Relaxed structures: F-43m GaP(110) on Fd-3m Ge(110)

3 cells of GaP(110) on 3 of Ge(110), with [1-1-2] along [1-1-2]; the film is strained by +4.1% and +4.1% in the plane and −1.7% along its normal. The learned potential PET-MAD placed the film on the substrate, for up to three pairs of terminations. DFT then relaxed up to 6 Å on each side of the interface, with the rest of the substrate held and the rest of the film rigid, and the same atoms of each slab alone.

The interface (30 Ga, 66 Ge, 6 H and 30 P atoms), relaxed in r2SCAN+rVV10:
132
Lattice="4.0008 5.658 0 -8.0016 5.658 0 0 0 53.76" pbc="T T F"
H 0.011 1.942 6.68
H -6 5.136 6.676
H -1.999 5.136 6.676
H 2.002 5.136 6.676
H -3.99 7.6 6.68
H 0.011 7.6 6.68
Ge -3.997 2.852 7.922
Ge 0.004 2.852 7.922
Ge -1.997 4.229 7.922
Ge 2.004 4.229 7.922
Ge -3.997 8.509 7.922
Ge -1.997 9.887 7.922
Ge 0.004 1.418 9.893
Ge -5.998 5.659 9.893
Ge -1.997 5.659 9.893
Ge 2.004 5.659 9.893
Ge -3.997 7.076 9.893
Ge 0.004 7.076 9.893
Ge -3.999 2.829 11.896
Ge 0.002 2.829 11.896
Ge -5.999 4.246 11.895
Ge -1.998 4.246 11.895
Ge 2.003 4.246 11.895
Ge -3.999 8.487 11.896
Ge 0 1.415 13.896
Ge -6.001 5.658 13.896
Ge -2 5.658 13.896
Ge 2 5.658 13.896
Ge -4.001 7.072 13.896
Ge 0 7.072 13.896
Ge -4.001 2.829 15.896
Ge 0 2.829 15.896
Ge -6.001 4.244 15.896
Ge -2 4.244 15.896
Ge 2 4.244 15.896
Ge -4.001 8.487 15.896
Ge 0 1.415 17.897
Ge -6.001 5.658 17.897
Ge -2 5.658 17.897
Ge 2 5.658 17.897
Ge -4.001 7.072 17.897
Ge 0 7.072 17.897
Ge -4.001 2.829 19.897
Ge 0 2.829 19.897
Ge -6.001 4.244 19.897
Ge -2 4.244 19.897
Ge 2 4.244 19.897
Ge -4.001 8.487 19.897
Ge 0 1.415 21.898
Ge -6.001 5.658 21.898
Ge -2 5.658 21.898
Ge 2 5.658 21.898
Ge -4.001 7.072 21.898
Ge 0 7.072 21.898
Ge -0.059 2.808 23.884
Ge 1.965 4.194 23.907
Ge -5.951 4.254 23.852
Ge -2.019 4.268 23.925
Ge -3.963 8.517 23.929
Ge 0.014 8.465 23.9
Ge -0.094 1.222 25.739
Ge -5.916 5.814 25.692
Ge -0.003 7.089 25.924
Ge 1.885 5.523 25.952
Ge -1.993 5.656 25.968
Ge -3.918 7.185 25.994
Ge -0.052 2.551 27.715
Ge -5.872 4.562 27.688
Ge -1.97 4.104 27.907
Ge -0.097 8.527 27.906
Ge -3.889 8.8 27.929
Ge 1.855 4.142 28.026
P 0.049 1.581 29.93
Ga -6.271 5.474 29.93
P -1.406 5.12 29.993
Ga -0.928 7.486 29.963
P -2.99 8.734 30.14
Ga 0.682 3.946 30.217
Ga -2.881 4.618 31.816
P -4.882 5.974 31.822
Ga 2.535 6.656 31.776
P 0.493 7.945 31.824
Ga -4.292 8.295 31.976
P 1.978 4.306 32.057
P -0.131 1.398 33.716
P -1.51 5.126 33.718
Ga -6.205 5.55 33.738
Ga -0.84 7.461 33.741
Ga 0.468 3.742 33.782
P -2.822 8.856 33.759
P 1.85 4.183 35.633
Ga -2.85 4.644 35.634
P -4.818 6.069 35.633
Ga 2.484 6.53 35.634
P 0.516 7.955 35.633
Ga -4.184 8.416 35.634
P -0.151 1.354 37.521
Ga 0.484 3.701 37.522
P -1.484 5.126 37.521
Ga -6.184 5.587 37.522
Ga -0.85 7.473 37.522
P -2.818 8.898 37.521
P 1.85 4.183 39.409
Ga -2.85 4.644 39.41
P -4.818 6.069 39.409
Ga 2.484 6.53 39.41
P 0.516 7.955 39.409
Ga -4.184 8.416 39.41
P -0.151 1.354 41.297
Ga 0.484 3.701 41.298
P -1.484 5.126 41.297
Ga -6.184 5.587 41.298
Ga -0.85 7.473 41.298
P -2.818 8.898 41.297
P 1.83 4.173 43.192
Ga -2.859 4.637 43.166
P -4.838 6.059 43.192
Ga 2.476 6.523 43.166
P 0.497 7.945 43.192
Ga -4.192 8.409 43.166
P -0.139 1.35 45.074
Ga 0.484 3.692 45.129
P -1.472 5.122 45.074
Ga -6.184 5.578 45.129
Ga -0.849 7.464 45.129
P -2.806 8.894 45.074
Ga -3.206 4.507 46.526
Ga 2.129 6.393 46.526
Ga -4.539 8.279 46.526
P 1.743 4.133 47.098
P -4.925 6.019 47.098
P 0.41 7.905 47.098

The strained slab of F-43m GaP(110) alone (30 Ga and 30 P atoms), relaxed in r2SCAN+rVV10:
60
Lattice="4.0008 5.658 0 -8.0016 5.658 0 0 0 30.72" pbc="T T F"
P -0.27 1.304 6.727
P -1.602 5.076 6.726
P -2.935 8.849 6.726
Ga 0.118 3.563 7.299
Ga -6.551 5.452 7.299
Ga -1.216 7.336 7.298
Ga -2.86 4.635 8.699
Ga 2.473 6.521 8.699
Ga -4.193 8.407 8.698
P 1.851 4.178 8.752
P -4.817 6.064 8.752
P 0.516 7.951 8.751
P -0.18 1.343 10.635
P -1.513 5.116 10.636
P -2.848 8.888 10.635
Ga 0.465 3.694 10.661
Ga -6.204 5.58 10.661
Ga -0.869 7.466 10.661
P 1.839 4.183 12.53
Ga -2.86 4.644 12.53
P -4.829 6.069 12.53
Ga 2.474 6.53 12.53
P 0.506 7.955 12.53
Ga -4.194 8.416 12.53
P -0.161 1.354 14.418
Ga 0.474 3.701 14.418
P -1.494 5.126 14.418
Ga -6.194 5.587 14.418
Ga -0.86 7.473 14.418
P -2.828 8.898 14.418
P 1.839 4.183 16.306
Ga -2.86 4.644 16.306
P -4.829 6.069 16.306
Ga 2.474 6.53 16.306
P 0.506 7.955 16.306
Ga -4.194 8.416 16.306
P -0.161 1.354 18.194
Ga 0.474 3.701 18.194
P -1.494 5.126 18.194
Ga -6.194 5.587 18.194
Ga -0.86 7.473 18.194
P -2.828 8.898 18.194
P 1.82 4.173 20.088
Ga -2.869 4.637 20.063
P -4.848 6.059 20.088
Ga 2.465 6.523 20.063
P 0.487 7.945 20.088
Ga -4.203 8.409 20.063
P -0.149 1.35 21.97
Ga 0.474 3.693 22.025
P -1.482 5.122 21.97
Ga -6.194 5.579 22.025
Ga -0.859 7.465 22.025
P -2.816 8.894 21.97
Ga -3.216 4.507 23.422
Ga 2.119 6.393 23.422
Ga -4.549 8.279 23.422
P 1.733 4.133 23.995
P -4.935 6.019 23.995
P 0.399 7.905 23.995
